Relaxed structures: β-Ga2O3/β-Al0.75In0.25GaO3 on β-AlIn0.5Ga0.5O3(001)

Each layer is strained to the substrate's lattice, and an alloy is one ordered cell. In a superlattice, the layers' middles were held while the interfaces relaxed.

Bulk beta-Al0.75In0.25GaO3, strained in its (001) plane (Al0.75In0.25GaO3), relaxed in r2SCAN:
{"group": "Pm", "cell": {"a": 5.777, "b": 3.068, "c": 12.361, "beta": 103.17}, "sites": [["Al", "1a", 0.6606, 0, 0.3342], ["Al", "1b", 0.1478, 0.5, 0.8512], ["Al", "1b", 0.8398, 0.5, 0.1591], ["Ga", "1a", 0.2919, 0, 0.0921], ["Ga", "1a", 0.7013, 0, 0.9201], ["Ga", "1b", 0.2047, 0.5, 0.3951], ["Ga", "1b", 0.8004, 0.5, 0.5784], ["In", "1a", 0.3417, 0, 0.6586], ["O", "1a", 0.0423, 0, 0.1628], ["O", "1a", 0.2372, 0, 0.4803], ["O", "1a", 0.3823, 0, 0.8405], ["O", "1a", 0.6105, 0, 0.1748], ["O", "1a", 0.7673, 0, 0.4916], ["O", "1a", 0.9532, 0, 0.8514], ["O", "1b", 0.0917, 0.5, 0.6833], ["O", "1b", 0.2552, 0.5, 0.0065], ["O", "1b", 0.4637, 0.5, 0.3329], ["O", "1b", 0.5846, 0.5, 0.6636], ["O", "1b", 0.7381, 0.5, 0.0061], ["O", "1b", 0.8855, 0.5, 0.3175]]}

A superlattice of the two layers (7 Al, 30 Ga, 3 In and 60 O atoms), relaxed in r2SCAN:
100
Lattice="12.395 0 0 0 3.068 0 5.463 0 28.0344" pbc="T T T"
O 8.188 1.534 0.442
O 1.834 0 0.682
Ga 4.657 1.534 1.119
Ga 11.093 0 1.23
O 5.64 0 1.393
O 12.094 1.534 1.489
In 7.749 0 1.765
Al 1.526 1.534 1.791
O 3.334 1.534 2.435
O 9.793 0 2.582
O 1.384 0 3.166
O 7.654 1.534 3.314
Al 3.209 0 3.785
Al 9.58 1.534 3.948
O 5.09 0 4.07
O 11.441 1.534 4.215
Ga 6.096 1.534 4.364
Ga 12.433 0 4.488
O 2.927 1.534 4.875
O 9.313 0 5.038
O 6.736 1.534 6.052
O 12.867 0 6.285
Ga 3.255 1.534 6.677
Ga 9.723 0 6.836
O 4.238 0 6.973
O 10.721 1.534 7.112
In 6.346 0 7.387
Al 12.547 1.534 7.4
O 1.959 1.534 8.032
O 8.406 0 8.179
O 12.403 0 8.775
O 6.274 1.534 8.928
Al 1.833 0 9.388
Al 8.201 1.534 9.555
O 3.715 0 9.672
O 10.059 1.534 9.824
Ga 4.714 1.534 9.964
Ga 11.054 0 10.091
O 13.937 1.534 10.477
O 7.93 0 10.633
O 5.336 1.534 11.656
O 11.493 0 11.885
Ga 14.256 1.534 12.278
Ga 8.35 0 12.418
O 2.827 0 12.58
O 9.342 1.534 12.707
In 4.917 0 12.979
Al 11.169 1.534 12.998
O 12.97 1.534 13.632
O 7.002 0 13.712
O 10.997 0 14.356
O 4.825 1.534 14.509
Ga 12.882 0 15.046
Ga 6.785 1.534 15.112
O 14.816 0 15.348
O 8.692 1.534 15.425
Ga 9.673 0 15.67
Ga 3.387 1.534 15.69
O 6.426 0 16.239
O 12.585 1.534 16.21
O 10.132 0 17.445
O 3.894 1.534 17.441
Ga 6.87 0 18.01
Ga 13.053 1.534 17.991
O 14.048 0 18.272
O 7.851 1.534 18.272
Ga 15.977 0 18.584
Ga 9.78 1.534 18.584
O 5.486 0 19.263
O 11.684 1.534 19.263
O 9.619 0 19.993
O 15.816 1.534 19.993
Ga 11.523 0 20.672
Ga 5.326 1.534 20.672
O 13.452 0 20.984
O 7.254 1.534 20.984
Ga 8.243 0 21.263
Ga 14.44 1.534 21.263
O 4.999 0 21.823
O 11.197 1.534 21.823
O 8.713 0 23.037
O 14.91 1.534 23.037
Ga 5.469 0 23.597
Ga 11.667 1.534 23.597
O 12.661 0 23.884
O 6.452 1.534 23.863
Ga 14.608 0 24.19
Ga 8.367 1.534 24.184
O 10.28 1.534 24.849
O 16.503 0 24.887
O 8.203 0 25.583
O 14.447 1.534 25.583
Ga 10.094 0 26.24
Ga 16.359 1.534 26.317
O 12.015 0 26.566
O 5.899 1.534 26.607
Ga 13.022 1.534 26.777
Ga 6.876 0 26.921
O 9.715 1.534 27.375
O 16.082 0 27.478
